CuAgIn (Cc)

CuAgIn was built from Ag2In (C2/c; itself a constructed crystal) by replacing 50% of the Ag by Cu in an ordered pattern.

Structure relaxed by r2SCAN in our DFT code. Relaxed separately: the hybrid HSE06 (our DFT code), PBEsol (our DFT code) and the machine-learned potential PET-OMat-S.

Computing times, on virtual CPUs of a shared AMD EPYC server
Method | k-points | One run
r2SCAN (our DFT code) | 9×9×7 | 3 min on 1 CPU
PBEsol (our DFT code) | 9×9×7 | 1.9 min on 1 CPU
MS0 (VASP) | 9×9×7 | not given
r2SCAN+rVV10 (our DFT code) | 9×9×7 | 86 s on 1 CPU
HISS (our DFT code) | 7×7×6 | 1.8 min on 4 CPUs
HSE06 (our DFT code) | 7×7×6 | 1.8 min on 4 CPUs
PET-OMat-S | n/a | under 1 s on 1 CPU
One run is the wall time to compute the 6-atom cell from scratch, at fixed geometry with those k-points, plus any analysis of its bands, orbitals and charges, which differs between methods.

The cell's proportions changed by 28% as it relaxed. The relaxed crystal lies within 0.1 Å of the higher symmetry Ima2. In a test of crystals so near a higher symmetry, about one in twenty had stopped over 1 meV per atom short of its minimum. HSE06 tends to make a metal's bands too wide and its moments too large, so a GGA is often nearer to measurement. The density of states is a broadened average over interpolated bands, and can be 20% or more from the value at the Fermi level itself.

data_CuAgIn
_symmetry_space_group_name_H-M 'Cc'
_symmetry_Int_Tables_number 9
_cell_length_a 8.757
_cell_length_b 5.628
_cell_length_c 5.135
_cell_angle_alpha 90
_cell_angle_beta 125.35
_cell_angle_gamma 90
loop_
_atom_site_label
_atom_site_fract_x
_atom_site_fract_y
_atom_site_fract_z
Ag1 0.1595 0.1318 0.9912
Cu1 0.3297 0.4986 0.4128
In1 0.0108 0.3527 0.3459

Property | r2SCAN | HSE06 | PBEsol | PET-OMat-S
Formation energy (eV/atom) | 0.017 | −0.026 | 0.011 | 0.017
Volume per atom (Å³) | 17.20 | 17.61 | 16.76 | 17.85
Bulk modulus (GPa) | n/a | 82 | 100 | 77
Density of states within 0.4 eV of E_F (states/eV per atom) | 0.21 | 0.18 | 0.23 | n/a

It has no band gap in r2SCAN. It has none in HISS or HSE06 either.

At 0 K, r2SCAN finds no imaginary vibration at the zone centre.